Relaxed structures: C2/m MnPS3(001) on 4H SiC(10-10)

2 cells of MnPS3(001) on 2 of SiC(10-10), with [100] along [1-210]; the film is strained by +2.0% and −3.6% in the plane and +0.9% along its normal. The learned potential PET-MAD placed the film on the substrate, for up to three pairs of terminations. DFT then relaxed up to 6 Å on each side of the interface, with the rest of the substrate held and the rest of the film rigid, and the same atoms of each slab alone.

The interface (56 C, 12 Mn, 12 P, 36 S and 56 Si atoms), relaxed in r2SCAN+rVV10:
172
Lattice="6.1479 0 0 0 10.0628 0 0 0 50.4" pbc="T T F"
C 1.536 0.694 6.847
C 4.61 0.694 6.847
Si 1.536 2.399 6.909
Si 4.61 2.399 6.909
C 3.072 3.258 7.466
C 6.146 3.258 7.466
Si 3.072 9.985 7.456
Si 6.146 9.985 7.456
C 3.071 8.194 7.693
C 6.146 8.194 7.693
Si 3.072 5.066 7.762
Si 6.146 5.066 7.762
Si 1.535 7.62 8.428
Si 4.609 7.62 8.428
C 1.536 5.689 8.5
C 4.61 5.689 8.5
C 3.073 0.627 9.374
C 6.147 0.627 9.374
Si 0 2.467 9.409
Si 3.074 2.467 9.409
Si 1.536 0.002 10.244
Si 4.61 0.002 10.244
C 1.536 3.169 10.232
C 4.61 3.169 10.232
Si 1.537 5.047 10.305
Si 4.611 5.047 10.305
C 1.536 8.179 10.281
C 4.61 8.179 10.281
C 3.073 5.664 11.149
C 6.147 5.664 11.149
Si 0 7.579 11.143
Si 3.074 7.579 11.143
C 1.537 0.625 12.038
C 4.611 0.625 12.038
Si 1.537 2.516 12.038
Si 4.611 2.516 12.038
Si 0 0.001 12.926
Si 3.074 0.001 12.926
C 0 3.147 12.926
C 3.074 3.147 12.926
Si 0 5.033 12.926
Si 3.074 5.033 12.926
C 0 8.178 12.926
C 3.074 8.178 12.926
C 1.537 5.656 13.813
C 4.611 5.656 13.813
Si 1.537 7.548 13.813
Si 4.611 7.548 13.813
C 0 0.625 14.701
C 3.074 0.625 14.701
Si 0 2.516 14.701
Si 3.074 2.516 14.701
Si 1.537 0.001 15.588
Si 4.611 0.001 15.588
C 1.537 3.147 15.588
C 4.611 3.147 15.588
Si 1.537 5.033 15.588
Si 4.611 5.033 15.588
C 1.537 8.178 15.588
C 4.611 8.178 15.588
C 0 5.656 16.475
C 3.074 5.656 16.475
Si 0 7.548 16.475
Si 3.074 7.548 16.475
C 1.537 0.625 17.363
C 4.611 0.625 17.363
Si 1.537 2.516 17.363
Si 4.611 2.516 17.363
Si 0 0.001 18.25
Si 3.074 0.001 18.25
C 0 3.147 18.25
C 3.074 3.147 18.25
Si 0 5.033 18.25
Si 3.074 5.033 18.25
C 0 8.178 18.25
C 3.074 8.178 18.25
C 1.537 5.656 19.137
C 4.611 5.656 19.137
Si 1.537 7.548 19.137
Si 4.611 7.548 19.137
C 3.074 0.629 20.021
C 6.147 0.627 20.021
Si 3.073 2.529 20.03
Si 6.147 2.527 20.029
Si 1.538 0.009 20.894
Si 4.609 0.008 20.895
C 1.536 3.147 20.902
C 4.61 3.147 20.902
Si 1.536 5.033 20.923
Si 4.612 5.033 20.923
C 1.535 8.188 20.935
C 4.61 8.188 20.936
C 0 5.649 21.805
C 3.074 5.654 21.798
Si 3.072 7.528 21.802
Si 6.147 7.523 21.798
C 1.542 0.661 22.665
C 4.604 0.661 22.665
Si 1.524 2.545 22.723
Si 4.623 2.545 22.724
C 3.073 3.189 23.449
Si 6.147 0.096 23.482
C -0.001 3.161 23.497
Si 3.072 0.099 23.555
Si 0.003 5.005 23.67
Si 3.074 5.032 23.659
C 3.07 8.281 23.66
C 6.146 8.299 23.681
C 1.536 5.733 24.343
C 4.617 5.738 24.333
Si 1.533 7.453 24.259
Si 4.608 7.456 24.26
S 0.145 0.793 27.172
S 3.328 2.488 27.171
S 0.235 4.163 27.214
S 3.332 9.179 27.196
S 3.217 5.836 27.278
S 0.249 7.526 27.27
P 4.324 0.815 27.698
P 1.243 5.821 27.763
Mn 1.261 2.475 28.804
Mn 4.32 4.181 28.844
Mn 4.294 7.474 28.891
Mn 1.247 9.224 28.861
P 4.339 0.809 29.907
P 1.241 5.834 29.962
S 2.366 0.818 30.43
S 5.339 2.476 30.444
S 2.243 4.155 30.476
S 5.422 5.828 30.495
S 2.236 7.516 30.492
S 5.326 9.198 30.457
S 4.229 0.807 33.724
S 1.232 2.442 33.716
S 4.306 4.204 33.716
S 1.155 5.839 33.724
S 4.306 7.474 33.716
S 1.232 9.235 33.716
P 2.229 0.807 34.24
P 5.303 5.839 34.24
Mn 5.305 2.489 35.347
Mn 2.231 4.157 35.347
Mn 2.231 7.52 35.347
Mn 5.305 9.189 35.347
P 2.234 0.807 36.454
P 5.308 5.839 36.454
S 0.234 0.807 36.97
S 3.231 2.442 36.978
S 0.157 4.204 36.978
S 3.308 5.839 36.97
S 0.157 7.474 36.978
S 3.231 9.235 36.978
S 2.202 0.807 40.278
S 5.353 2.442 40.27
S 2.279 4.204 40.27
S 5.276 5.839 40.278
S 2.279 7.474 40.27
S 5.353 9.235 40.27
P 0.201 0.807 40.794
P 3.275 5.839 40.794
Mn 3.278 2.489 41.901
Mn 0.204 4.157 41.901
Mn 0.204 7.52 41.901
Mn 3.278 9.189 41.901
P 0.207 0.807 43.008
P 3.281 5.839 43.008
S 4.354 0.807 43.524
S 1.203 2.442 43.532
S 4.277 4.204 43.532
S 1.28 5.839 43.524
S 4.277 7.474 43.532
S 1.203 9.235 43.532

The strained slab of C2/m MnPS3(001) alone (12 Mn, 12 P and 36 S atoms), relaxed in r2SCAN+rVV10:
60
Lattice="6.1479 0 0 0 10.0628 0 0 0 30.24" pbc="T T F"
S 0.131 0.809 6.944
S 3.314 2.482 6.941
S 0.241 4.168 6.941
S 3.205 5.84 6.944
S 0.24 7.514 6.94
S 3.314 9.198 6.94
P 4.313 0.808 7.472
P 1.239 5.841 7.472
Mn 1.244 2.47 8.569
Mn 4.318 4.179 8.569
Mn 4.317 7.502 8.569
Mn 1.244 9.21 8.569
P 4.327 0.808 9.674
P 1.253 5.841 9.674
S 2.356 0.809 10.193
S 5.326 2.484 10.201
S 2.251 4.165 10.201
S 5.43 5.841 10.193
S 2.251 7.516 10.201
S 5.326 9.196 10.201
S 4.287 0.809 13.497
S 1.29 2.444 13.489
S 4.364 4.205 13.489
S 1.213 5.84 13.497
S 4.364 7.475 13.489
S 1.29 9.237 13.489
P 2.287 0.809 14.013
P 5.361 5.84 14.013
Mn 5.363 2.49 15.12
Mn 2.289 4.159 15.12
Mn 2.289 7.522 15.12
Mn 5.363 9.19 15.12
P 2.292 0.809 16.227
P 5.366 5.84 16.227
S 0.292 0.809 16.743
S 3.366 5.84 16.743
S 3.289 2.444 16.751
S 0.215 4.205 16.751
S 0.215 7.475 16.751
S 3.289 9.237 16.751
S 5.411 2.444 20.043
S 2.337 4.205 20.043
S 2.337 7.475 20.043
S 5.411 9.237 20.043
S 2.26 0.809 20.051
S 5.334 5.84 20.051
P 0.259 0.809 20.567
P 3.333 5.84 20.567
Mn 3.336 2.49 21.674
Mn 0.262 4.159 21.674
Mn 0.262 7.522 21.674
Mn 3.336 9.19 21.674
P 0.265 0.809 22.781
P 3.339 5.84 22.781
S 4.412 0.809 23.297
S 1.261 2.444 23.305
S 4.335 4.205 23.305
S 1.338 5.84 23.297
S 4.335 7.475 23.305
S 1.261 9.237 23.305
